Relaxed structures from a DFT study of a free-standing (110) film of 6 cation layers cut from α-PbO2-type (Pbcn) TiO2; indexed on a 4.5 × 5.5 × 4.9 Å cell, bare

They can include metastable forms, forms that only their symmetry keeps from distorting, and reference structures, such as a clean host or a free molecule. Many lattices were held, and may come from another functional. Learned potentials proposed many of the starting structures, and made any amorphous part.

A film (48 O and 24 Ti atoms), relaxed in r2SCAN+rVV10:
72
Lattice="4.885 0 0 0 7.1264 0 0 0 33.7" pbc="T T F"
O 0.302 0.005 6.994
O 2.153 3.568 6.994
O 4.498 2.609 7.63
O 2.841 6.172 7.63
Ti 3.814 0.812 7.776
Ti 3.526 4.375 7.776
O 2.035 1.337 8.468
Ti 1.228 2.995 8.549
O 0.419 4.901 8.468
Ti 1.226 6.558 8.549
O 4.509 0.371 9.389
O 2.831 3.935 9.389
O 0.403 2.916 10.395
O 2.051 6.48 10.395
Ti 3.588 0.191 11.096
Ti 3.751 3.755 11.096
O 2.845 1.905 11.225
O 4.494 5.468 11.225
O 0.394 0.669 12.017
O 2.059 4.232 12.017
Ti 1.223 2.302 12.176
Ti 1.231 5.866 12.177
O 4.496 3.226 12.834
O 2.842 6.79 12.834
O 2.05 2.222 13.894
O 0.403 5.785 13.894
Ti 3.642 3.117 14.524
Ti 3.696 6.68 14.524
O 4.496 1.221 14.719
O 2.842 4.785 14.719
O 0.396 3.544 15.497
O 2.057 7.107 15.498
Ti 1.238 1.637 15.696
Ti 1.214 5.2 15.695
O 2.846 2.546 16.316
O 4.492 6.109 16.316
O 0.403 1.542 17.384
O 2.049 5.105 17.384
Ti 3.681 2.451 18.005
Ti 3.657 6.014 18.005
O 2.839 0.544 18.203
O 4.499 4.107 18.203
O 2.053 2.867 18.982
O 0.399 6.43 18.981
Ti 1.199 0.971 19.176
Ti 1.253 4.534 19.176
O 4.492 1.866 19.806
O 2.845 5.429 19.806
O 2.053 0.862 20.866
O 0.399 4.426 20.866
Ti 3.665 1.786 21.524
Ti 3.672 5.35 21.524
O 2.836 3.42 21.684
O 4.501 6.983 21.684
O 0.401 2.184 22.475
O 2.05 5.747 22.475
Ti 1.308 0.335 22.604
Ti 1.144 3.898 22.604
O 2.844 1.172 23.305
O 4.492 4.736 23.305
O 0.387 0.154 24.311
O 2.065 3.717 24.311
Ti 3.67 1.094 25.151
O 4.477 2.751 25.232
Ti 3.668 4.657 25.151
O 2.861 6.315 25.232
Ti 1.37 3.277 25.924
Ti 1.082 6.84 25.924
O 2.055 1.48 26.07
O 0.398 5.043 26.07
O 4.594 0.521 26.706
O 2.744 4.084 26.706
